Relaxed structures: In0.25Ga0.75N/Al0.375Ga0.625N on GaN(0001)

Each layer is strained to the substrate's lattice, and an alloy is one quasirandom cell.

A superlattice of the two layers (Al8Ga34In6N48), relaxed in r2SCAN:
96
Lattice="6.364 0 0 -3.182 5.5114 0 0 0 31.4798" pbc="T T T"
N 1.697 0.887 0.627
N 4.683 0.887 0.643
N 0.009 3.795 0.588
N 3.188 3.676 0.708
Ga -1.577 4.618 1.309
Ga 1.592 4.613 1.323
Ga 3.186 1.835 1.367
In 0.013 1.855 1.363
N -1.655 4.662 3.256
N 1.673 4.654 3.282
N 3.182 1.835 3.364
N 0.02 1.761 3.455
Ga 4.788 0.92 4.023
Ga 3.203 3.702 3.954
Ga 1.592 0.901 4.057
In -0.005 3.717 4.129
N 3.295 3.738 5.9
N 1.512 0.855 6.038
N 4.871 0.963 5.958
N -0.077 3.626 6.243
Ga 0 1.805 6.785
In 3.193 1.853 6.776
Ga -1.615 4.594 6.791
In 1.651 4.602 6.846
N -0.013 1.818 8.8
N -1.625 4.585 8.781
N 3.176 1.847 8.909
N 1.599 4.586 8.963
Ga 1.585 0.9 9.471
Ga 4.758 0.922 9.521
Ga -0.03 3.673 9.465
Ga 3.19 3.67 9.558
N 1.675 0.862 11.409
N 4.671 0.878 11.445
N -0.022 3.775 11.425
N 3.179 3.663 11.512
Ga -1.603 4.605 12.134
Ga 1.58 4.602 12.112
In 0 1.828 12.179
Ga 3.167 1.819 12.155
N 1.669 4.648 14.07
N -1.689 4.652 14.083
N 3.169 1.825 14.155
N -0.007 1.732 14.273
Ga 4.757 0.899 14.849
Ga 3.171 3.68 14.782
Ga 1.589 0.901 14.863
In -0.008 3.708 14.885
N 1.554 0.918 16.832
N 4.797 0.918 16.823
N 3.176 3.67 16.766
N -0.006 3.627 16.99
Ga 3.178 1.831 17.437
Al -0.008 1.812 17.475
Ga -1.614 4.583 17.495
Ga 1.601 4.585 17.49
N 3.181 1.832 19.388
N -0.006 1.854 19.373
N -1.571 4.562 19.44
N 1.565 4.564 19.431
Ga 1.585 0.914 20.023
Ga 4.773 0.909 20.034
Al 0 3.655 20.013
Ga 3.176 3.662 20.056
N 0.037 3.686 21.92
N 1.594 0.917 21.959
N 4.77 0.876 21.98
N 3.147 3.684 21.998
Ga -0.001 1.837 22.584
Ga 3.183 1.829 22.611
Ga -1.582 4.586 22.584
Al 1.584 4.587 22.581
N 0.001 1.799 24.527
N -1.619 4.616 24.533
N 1.62 4.615 24.475
N 3.183 1.833 24.565
Al 1.587 0.921 25.123
Al 4.779 0.914 25.112
Ga 0.007 3.674 25.121
Al 3.177 3.681 25.093
N 1.552 0.944 27.011
N 4.817 0.941 27.002
N 3.181 3.688 26.97
N 0.005 3.639 27.058
Ga 3.186 1.849 27.613
Ga -1.597 4.598 27.644
Ga 1.601 4.6 27.649
Al 0.001 1.839 27.655
N 3.189 1.858 29.549
N 0.003 1.887 29.56
N -1.561 4.579 29.589
N 1.571 4.581 29.592
Ga 1.609 0.928 30.181
Ga 4.764 0.927 30.191
Al 0.005 3.695 30.186
Ga 3.187 3.681 30.226

A superlattice of the two layers (Al8Ga33In7N48), relaxed in r2SCAN:
96
Lattice="6.364 0 0 -3.182 5.5114 0 0 0 31.4798" pbc="T T T"
N 0.019 1.754 0.638
N 1.675 4.646 0.598
N -1.655 4.657 0.634
N 3.181 1.838 0.73
Ga 4.805 0.921 1.312
Ga 3.198 3.706 1.303
Ga 1.574 0.913 1.359
In 0.006 3.682 1.421
N 4.892 0.983 3.242
N 3.292 3.751 3.229
N 1.505 0.876 3.333
N -0.073 3.636 3.532
Ga 0.004 1.822 4.095
In 3.201 1.856 4.06
Ga -1.61 4.611 4.08
In 1.647 4.625 4.14
N -0.006 1.831 6.095
N -1.614 4.6 6.063
N 3.187 1.858 6.19
N 1.608 4.602 6.25
Ga -0.021 3.689 6.746
Ga 1.597 0.914 6.751
Ga 4.765 0.934 6.812
Ga 3.2 3.682 6.835
N 1.689 0.875 8.681
N 4.682 0.89 8.733
N -0.009 3.79 8.695
N 3.19 3.673 8.788
In 0.018 1.846 9.442
Ga 3.175 1.83 9.436
Ga -1.588 4.618 9.398
Ga 1.589 4.611 9.39
N 1.672 4.648 11.346
N -1.664 4.662 11.334
N 3.173 1.83 11.431
N 0.018 1.753 11.527
Ga 3.198 3.696 12.026
Ga 1.588 0.897 12.133
Ga 4.782 0.915 12.084
In -0.007 3.713 12.182
N 4.866 0.957 14.013
N 3.291 3.732 13.969
N 1.507 0.847 14.105
N -0.082 3.621 14.286
Ga -0.006 1.803 14.832
In 3.189 1.844 14.832
Ga -1.613 4.585 14.852
In 1.64 4.598 14.896
N -0.016 1.85 16.832
N -1.582 4.556 16.843
N 3.177 1.828 16.959
N 1.554 4.559 17.01
Ga 1.566 0.896 17.498
Al -0.024 3.649 17.494
Ga 4.777 0.912 17.554
Ga 3.185 3.666 17.566
N 1.576 0.901 19.438
N 0.013 3.674 19.403
N 4.765 0.871 19.49
N 3.144 3.68 19.5
Ga -0.009 1.829 20.077
Ga 3.168 1.819 20.092
Ga -1.593 4.579 20.082
Al 1.57 4.575 20.061
N -0.004 1.788 22.013
N 3.171 1.822 22.046
N -1.627 4.606 22.022
N 1.61 4.601 21.955
Al 1.581 0.91 22.608
Al 4.77 0.902 22.585
Ga -0.001 3.664 22.601
Al 3.167 3.67 22.574
N 1.548 0.931 24.49
N 4.809 0.928 24.472
N -0.002 3.629 24.531
N 3.174 3.675 24.452
Al -0.006 1.828 25.116
Ga 3.183 1.833 25.089
Ga -1.599 4.586 25.121
Ga 1.591 4.591 25.122
N 3.188 1.839 27.025
N -0.004 1.877 27.009
N -1.557 4.568 27.066
N 1.559 4.573 27.061
Ga 1.591 0.925 27.643
Ga 4.776 0.921 27.664
Al 0.005 3.668 27.662
Ga 3.18 3.67 27.673
N 1.604 0.93 29.573
N 4.773 0.888 29.607
N 0.044 3.696 29.562
N 3.153 3.688 29.613
Ga 0.01 1.837 30.199
Ga 3.185 1.838 30.245
Ga -1.585 4.604 30.193
Al 1.6 4.6 30.201
